Relaxed crystal structures

Cu2ZrO5 (I4/mcm), relaxed in r2SCAN:
{"group": "I4/mcm", "cell": {"a": 5.36, "c": 11.532}, "sites": [["Cu", "8h", 0.2052, 0.7052, 0], ["Zr", "4a", 0, 0, 0.25], ["O", "4c", 0, 0, 0], ["O", "16l", 0.1923, 0.6923, 0.1547]]}

Cu2ZrO5 (P21/m), relaxed in r2SCAN:
{"group": "P2_1/m", "cell": {"a": 5.922, "b": 6.236, "c": 5.175, "beta": 99.83}, "sites": [["Cu", "2a", 0, 0, 0], ["Cu", "2b", 0.5, 0, 0], ["Zr", "2e", 0.1526, 0.25, 0.4808], ["O", "2e", 0.5838, 0.75, 0.1815], ["O", "4f", 0.2784, 0.0328, 0.2078], ["O", "4f", 0.8839, 0.0405, 0.2936]]}

Cu2ZrO5 (C2/m), relaxed in r2SCAN:
{"group": "C2/m", "cell": {"a": 9.813, "b": 7.7, "c": 7.233, "beta": 133.29}, "sites": [["Zr", "4e", 0.25, 0.25, 0], ["Cu", "4f", 0.25, 0.25, 0.5], ["Cu", "2d", 0, 0.5, 0.5], ["Cu", "2b", 0, 0.5, 0], ["O", "4i", 0.1949, 0, 0.8752], ["O", "8j", 0.3145, 0.1663, 0.334], ["O", "8j", 0.9704, 0.3292, 0.7964]]}

Cu2ZrO5 (P-1), relaxed in r2SCAN:
{"group": "P-1", "cell": {"a": 12.229, "b": 5.225, "c": 5.416, "alpha": 88.84, "beta": 86.82, "gamma": 99.94}, "sites": [["Zr", "2i", 0.11, 0.0634, 0.184], ["Zr", "2i", 0.1144, 0.5094, 0.6717], ["Cu", "2i", 0.2928, 0.7085, 0.1074], ["Cu", "2i", 0.3032, 0.2008, 0.6969], ["Cu", "1e", 0.5, 0.5, 0], ["Cu", "1h", 0.5, 0.5, 0.5], ["Cu", "2i", 0.4944, 0.0057, 0.2553], ["O", "2i", 0.0097, 0.2796, 0.3885], ["O", "2i", 0.0183, 0.2241, 0.8918], ["O", "2i", 0.1879, 0.7627, 0.3393], ["O", "2i", 0.2029, 0.8279, 0.8844], ["O", "2i", 0.2011, 0.2562, 0.4872], ["O", "2i", 0.224, 0.3394, 0.946], ["O", "2i", 0.4019, 0.7046, 0.3554], ["O", "2i", 0.4084, 0.692, 0.8573], ["O", "2i", 0.4064, 0.2069, 0.4246], ["O", "2i", 0.4143, 0.1837, 0.9147]]}

Cu2ZrO5 (P21/c), relaxed in r2SCAN:
{"group": "P2_1/c", "cell": {"a": 3.376, "b": 21.291, "c": 5.109, "beta": 101.89}, "sites": [["Zr", "4e", 0.7632, 0.0654, 0.0536], ["Cu", "4e", -0.0303, 0.2057, 0.9266], ["Cu", "4e", 0.2878, 0.1556, 0.4738], ["O", "4e", 0.2027, 0.03, 0.847], ["O", "4e", 0.3404, 0.0818, 0.3092], ["O", "4e", 0.8337, 0.168, 0.2135], ["O", "4e", 0.7282, 0.1372, 0.742], ["O", "4e", 0.2095, 0.23, 0.6447]]}

Cu2ZrO5 (Fdd2), relaxed in r2SCAN:
{"group": "Fdd2", "cell": {"a": 9.956, "b": 42.854, "c": 3.35}, "sites": [["Zr", "16b", 0.2683, 0.033, 0.251], ["Cu", "16b", 0.2083, 0.103, 0.9415], ["Cu", "16b", 0.4806, 0.078, 0.9106], ["O", "16b", 0.1687, 0.0135, 0.7398], ["O", "16b", 0.3962, 0.0423, 0.7638], ["O", "16b", 0.3396, 0.0851, 0.2442], ["O", "16b", 0.115, 0.0679, 0.0669], ["O", "16b", 0.0717, 0.1139, 0.5724]]}

Cu2ZrO5 (Cc), relaxed in r2SCAN:
{"group": "Cc", "cell": {"a": 3.382, "b": 20.474, "c": 5.002, "beta": 97.21}, "sites": [["Zr", "4a", 0.768, 0.305, 0.07], ["Cu", "4a", 0.9421, 0.4532, 0.9341], ["Cu", "4a", 0.2667, 0.4017, 0.4828], ["O", "4a", 0.2455, 0.275, 0.8461], ["O", "4a", 0.3135, 0.3236, 0.3262], ["O", "4a", 0.8249, 0.4106, 0.2312], ["O", "4a", 0.6885, 0.3837, 0.7569], ["O", "4a", 0.1833, 0.481, 0.6437]]}

Cu2ZrO5 (P-1), relaxed in r2SCAN:
{"group": "P-1", "cell": {"a": 3.389, "b": 10.85, "c": 5.24, "alpha": 101.35, "beta": 100.04, "gamma": 81.31}, "sites": [["Zr", "2i", 0.713, 0.132, 0.0936], ["Cu", "2i", 0.8123, 0.4041, 0.0457], ["Cu", "2i", 0.1578, 0.3137, 0.5686], ["O", "2i", 0.1864, 0.0601, 0.8728], ["O", "2i", 0.2736, 0.1638, 0.3601], ["O", "2i", 0.7263, 0.3343, 0.3147], ["O", "2i", 0.5616, 0.2749, 0.8389], ["O", "2i", -0.0749, 0.4632, 0.7641]]}

Cu2ZrO5 (P21/m), relaxed in r2SCAN:
{"group": "P2_1/m", "cell": {"a": 7.241, "b": 5.822, "c": 8.508, "beta": 97.02}, "sites": [["Cu", "2a", 0, 0, 0], ["Cu", "2b", 0.5, 0, 0], ["Cu", "4f", 0.117, 0.0008, 0.3498], ["Zr", "2e", 0.503, 0.25, 0.6214], ["Zr", "2e", 0.7382, 0.25, 0.2794], ["O", "2e", 0.01, 0.25, 0.4345], ["O", "2e", 0.1449, 0.25, 0.0556], ["O", "2e", 0.6516, 0.25, 0.0203], ["O", "2e", 0.7845, 0.25, 0.7362], ["O", "4f", 0.0805, 0.4996, 0.8024], ["O", "4f", 0.3196, 0.5154, 0.509], ["O", "4f", 0.4696, 0.0027, 0.7862]]}
